Triclinic NaAlP2Se3S3 from first principles

This crystal was built from NaAlP2Se6 (C2; itself a constructed crystal) by replacing 50% of the Se by S in an ordered pattern.

Method
Structure relaxed by HSE06+D3 in the program VASP. Relaxed separately: r2SCAN+D3(BJ) (our DFT code) and the machine-learned potential PET-MAD-S 1.6+D3(BJ).

Computing times, on virtual CPUs of a shared AMD EPYC server
Method | k-points | One run
HSE06+D3 (VASP) | 2×2×2 | not given
r2SCAN+D3(BJ) (our DFT code) | 4×4×4 | 1.8 min on 1 CPU
r2SCAN+D3(BJ)-ATM (our DFT code) | 4×4×4 | 64 s on 1 CPU
DD-r2SCANH (our DFT code) | 3×3×2 | 1.8 min on 1 CPU
PET-MAD-S 1.6+D3(BJ) | n/a | under 1 s on 1 CPU
One run is the wall time to compute the 10-atom cell from scratch, at fixed geometry with those k-points, plus any analysis of its bands, orbitals and charges, which differs between methods. One run of DD-r2SCANH (our DFT code) leaves out the run for its permittivity. Semilocal runs correct the energies, forces and stresses of HSE06+D3 (VASP) for a coarse k-mesh, and a single run's time leaves them out.

The formation energy's elemental references include orthorhombic P and the S8 molecule. HSE06+D3 (VASP): In tests on layered crystals, this functional mostly had a layer's own lattice within 1%, but put the layers 2 to 3% too far apart. The HSE06+D3 k-mesh is coarse, which can put its gap about 0.1 eV off.

Structure
Triclinic, P1 (No. 1), with a = 6.217 Å, b = 6.233 Å, c = 7.059 Å, α = 81.7°, β = 74.4°, γ = 60.3°
Na (0.997, 0.004, 0.015)
Al (0.667, 0.664, 0.001)
P (0.296, 0.321, 0.159), (0.372, 0.337, 0.837)
S (0.323, 0.984, 0.239), (0.556, 0.379, 0.234), (0.056, 0.381, 0.768)
Se (0.713, 0.986, 0.743), (0.448, 0.650, 0.750), (0.908, 0.622, 0.256)

Properties
Property | Method and value
Band gap (eV) | HSE06+D3 gives 3.22, r2SCAN+D3(BJ) gives 2.59
Formation energy (eV/atom) | r2SCAN+D3(BJ) gives −0.708, PET-MAD-S 1.6+D3(BJ) gives −0.720
Volume per atom (Å³) | HSE06+D3 gives 22.88, r2SCAN+D3(BJ) gives 22.43, PET-MAD-S 1.6+D3(BJ) gives 22.31
Bulk modulus (GPa) | PET-MAD-S 1.6+D3(BJ) gives 28

In HSE06+D3 the gap is indirect. VdW-DF2 in the program VASP disagrees on the volume per atom, giving 24.86 Å³.

Stability
At 0 K, HSE06+D3 finds no imaginary vibration at the zone centre. Its HSE06+D3 energy of mixing from NaAlP2Se6 and NaAlP2S6 in the C2 structure is +6 meV/atom.